Relaxed structures from a DFT study of PH3 adsorbed on Co(0001)

They can include metastable forms and reference structures, such as a clean host or a free molecule. Learned potentials proposed many of the starting structures, and made any amorphous part.

A slab (Co64H3P, net moment 102.1 μB), relaxed in rev-vdW-DF2 with the first 32 atoms held:
68
Lattice="9.913 0 0 -4.9565 8.5849 0 0 0 22.5" pbc="T T F"
Co 0 1.431 6
Co 2.478 1.431 6
Co 4.957 1.431 6
Co 7.435 1.431 6
Co -1.239 3.577 6
Co 1.239 3.577 6
Co 3.717 3.577 6
Co 6.196 3.577 6
Co -2.478 5.723 6
Co 0 5.723 6
Co 2.478 5.723 6
Co 4.957 5.723 6
Co -3.717 7.87 6
Co -1.239 7.87 6
Co 1.239 7.87 6
Co 3.717 7.87 6
Co 1.239 0.715 8.001
Co 3.717 0.715 8.001
Co 6.196 0.715 8.001
Co 8.674 0.715 8.001
Co 0 2.862 8.001
Co 2.478 2.862 8.001
Co 4.957 2.862 8.001
Co 7.435 2.862 8.001
Co -1.239 5.008 8.001
Co 1.239 5.008 8.001
Co 3.717 5.008 8.001
Co 6.196 5.008 8.001
Co -2.478 7.154 8.001
Co 0 7.154 8.001
Co 2.478 7.154 8.001
Co 4.957 7.154 8.001
Co 2.483 1.436 10.024
Co 4.964 1.428 10.036
Co 7.444 1.431 10.04
Co -1.235 3.569 10.04
Co 1.241 3.569 10.048
Co 3.721 3.576 10.04
Co 6.198 3.576 10.036
Co -2.472 5.719 10.036
Co 0.003 5.719 10.034
Co 2.478 5.724 10.037
Co 4.959 5.721 10.04
Co -3.719 7.863 10.024
Co -1.238 7.869 10.027
Co 1.244 7.869 10.034
Co 3.725 7.872 10.048
Co 0 1.431 10.051
Co 1.329 0.663 11.994
Co 3.729 0.71 11.966
Co 6.178 0.717 11.99
Co 2.502 2.858 11.984
Co 4.96 2.858 11.973
Co 7.415 2.873 11.973
Co -1.249 5.023 11.99
Co 1.254 5.024 11.989
Co 3.716 5.009 11.972
Co 6.2 5.006 11.973
Co -2.467 7.146 11.966
Co 2.471 7.133 11.989
Co 4.971 7.136 11.984
Co -0.007 7.158 11.962
Co 8.617 0.683 12.072
Co 0 2.927 12.072
H 0.006 4.297 13.002
H 2.478 8.577 13.002
P 0.075 1.388 13.548
H 0.039 1.408 14.979

A slab (Co64H3P, net moment 103.2 μB), relaxed in rev-vdW-DF2 with the first 32 atoms held:
68
Lattice="9.913 0 0 -4.9565 8.5849 0 0 0 22.5" pbc="T T F"
Co 0 1.431 6
Co 2.478 1.431 6
Co 4.957 1.431 6
Co 7.435 1.431 6
Co -1.239 3.577 6
Co 1.239 3.577 6
Co 3.717 3.577 6
Co 6.196 3.577 6
Co -2.478 5.723 6
Co 0 5.723 6
Co 2.478 5.723 6
Co 4.957 5.723 6
Co -3.717 7.87 6
Co -1.239 7.87 6
Co 1.239 7.87 6
Co 3.717 7.87 6
Co 1.239 0.715 8.001
Co 3.717 0.715 8.001
Co 6.196 0.715 8.001
Co 8.674 0.715 8.001
Co 0 2.862 8.001
Co 2.478 2.862 8.001
Co 4.957 2.862 8.001
Co 7.435 2.862 8.001
Co -1.239 5.008 8.001
Co 1.239 5.008 8.001
Co 3.717 5.008 8.001
Co 6.196 5.008 8.001
Co -2.478 7.154 8.001
Co 0 7.154 8.001
Co 2.478 7.154 8.001
Co 4.957 7.154 8.001
Co 0.003 1.432 10.036
Co 2.487 1.437 10.046
Co 4.965 1.427 10.036
Co 7.44 1.428 10.035
Co -1.235 3.574 10.023
Co 3.717 3.57 10.041
Co 6.2 3.574 10.04
Co -2.475 5.721 10.041
Co 0.003 5.715 10.039
Co 2.484 5.718 10.039
Co 4.96 5.721 10.039
Co -3.712 7.868 10.039
Co -1.233 7.868 10.038
Co 1.245 7.864 10.036
Co 3.721 7.867 10.036
Co 1.249 3.558 10.063
Co 1.246 0.702 11.966
Co 3.731 0.699 11.977
Co 6.199 0.712 11.971
Co 8.67 0.704 11.975
Co -0.048 2.865 12.019
Co 4.975 2.854 11.994
Co 7.434 2.857 11.97
Co -1.242 5.01 11.977
Co 1.235 5.021 11.974
Co 3.729 5.022 11.994
Co 6.206 5.011 11.98
Co 2.482 7.147 11.973
Co -2.474 7.154 11.98
Co 0.006 7.151 11.977
Co 4.956 7.15 11.973
Co 2.511 2.842 12.119
H 3.728 3.575 13.002
P 1.135 2.684 13.812
H 1.076 1.563 14.695
H 1.247 3.696 14.813

A slab (Co64H3P, net moment 102.9 μB), relaxed in rev-vdW-DF2 with the first 32 atoms held:
68
Lattice="9.913 0 0 -4.9565 8.5849 0 0 0 22.5" pbc="T T F"
Co 0 1.431 6
Co 2.478 1.431 6
Co 4.957 1.431 6
Co 7.435 1.431 6
Co -1.239 3.577 6
Co 1.239 3.577 6
Co 3.717 3.577 6
Co 6.196 3.577 6
Co -2.478 5.723 6
Co 0 5.723 6
Co 2.478 5.723 6
Co 4.957 5.723 6
Co -3.717 7.87 6
Co -1.239 7.87 6
Co 1.239 7.87 6
Co 3.717 7.87 6
Co 1.239 0.715 8.001
Co 3.717 0.715 8.001
Co 6.196 0.715 8.001
Co 8.674 0.715 8.001
Co 0 2.862 8.001
Co 2.478 2.862 8.001
Co 4.957 2.862 8.001
Co 7.435 2.862 8.001
Co -1.239 5.008 8.001
Co 1.239 5.008 8.001
Co 3.717 5.008 8.001
Co 6.196 5.008 8.001
Co -2.478 7.154 8.001
Co 0 7.154 8.001
Co 2.478 7.154 8.001
Co 4.957 7.154 8.001
Co 0.005 1.427 10.036
Co 2.48 1.426 10.034
Co 4.961 1.425 10.034
Co 7.437 1.427 10.038
Co -1.234 3.573 10.034
Co 1.245 3.577 10.036
Co 3.723 3.566 10.006
Co 6.2 3.575 10.037
Co -2.472 5.72 10.037
Co 0.005 5.721 10.038
Co 4.961 5.728 10.049
Co -3.712 7.865 10.025
Co -1.235 7.865 10.037
Co 1.244 7.865 10.029
Co 2.484 5.728 10.052
Co 3.721 7.856 10.061
Co 1.247 0.73 11.993
Co 3.72 0.723 11.97
Co 6.192 0.729 11.995
Co 8.676 0.733 11.98
Co 0.004 2.859 11.968
Co 2.478 2.853 11.962
Co 4.965 2.851 11.965
Co 7.441 2.86 11.97
Co 3.725 4.931 11.989
Co -1.234 5.007 11.965
Co 1.235 4.995 11.991
Co 6.209 4.992 11.989
Co -2.456 7.147 11.987
Co -0.016 7.149 11.988
Co 2.445 7.183 12.093
Co 5 7.179 12.087
H -3.707 7.857 13.01
H 1.221 7.864 13.013
P 3.731 6.331 13.587
H 3.766 6.342 15.017

A slab (Co64H3P, net moment 103.4 μB), relaxed in rev-vdW-DF2 with the first 32 atoms held:
68
Lattice="9.913 0 0 -4.9565 8.5849 0 0 0 22.5" pbc="T T F"
Co 0 1.431 6
Co 2.478 1.431 6
Co 4.957 1.431 6
Co 7.435 1.431 6
Co -1.239 3.577 6
Co 1.239 3.577 6
Co 3.717 3.577 6
Co 6.196 3.577 6
Co -2.478 5.723 6
Co 0 5.723 6
Co 2.478 5.723 6
Co 4.957 5.723 6
Co -3.717 7.87 6
Co -1.239 7.87 6
Co 1.239 7.87 6
Co 3.717 7.87 6
Co 1.239 0.715 8.001
Co 3.717 0.715 8.001
Co 6.196 0.715 8.001
Co 8.674 0.715 8.001
Co 0 2.862 8.001
Co 2.478 2.862 8.001
Co 4.957 2.862 8.001
Co 7.435 2.862 8.001
Co -1.239 5.008 8.001
Co 1.239 5.008 8.001
Co 3.717 5.008 8.001
Co 6.196 5.008 8.001
Co -2.478 7.154 8.001
Co 0 7.154 8.001
Co 2.478 7.154 8.001
Co 4.957 7.154 8.001
Co 0.007 1.426 10.035
Co 2.487 1.438 10.043
Co 4.967 1.425 10.034
Co 7.443 1.426 10.039
Co -1.229 3.574 10.043
Co 1.258 3.567 10.044
Co 3.715 3.566 10.043
Co 6.204 3.573 10.041
Co -2.47 5.719 10.043
Co 0.008 5.717 10.043
Co 2.486 5.72 10.035
Co 4.964 5.718 10.042
Co -3.709 7.866 10.042
Co -1.232 7.865 10.041
Co 1.248 7.865 10.039
Co 3.725 7.865 10.039
Co 1.241 0.704 11.973
Co 3.728 0.703 11.972
Co 6.202 0.712 11.98
Co 8.679 0.712 11.979
Co -0.005 2.861 11.973
Co 4.973 2.859 11.972
Co 7.44 2.857 11.985
Co -1.235 5.006 11.988
Co 1.238 5.014 11.973
Co 3.729 5.012 11.973
Co 6.202 5.006 11.986
Co -2.473 7.15 11.986
Co 0.007 7.152 11.985
Co 2.484 7.152 11.979
Co 4.961 7.152 11.984
Co 2.483 2.859 12.071
P 2.485 2.857 14.228
H 3.508 2.164 14.939
H 1.375 2.317 14.942
H 2.573 4.087 14.943
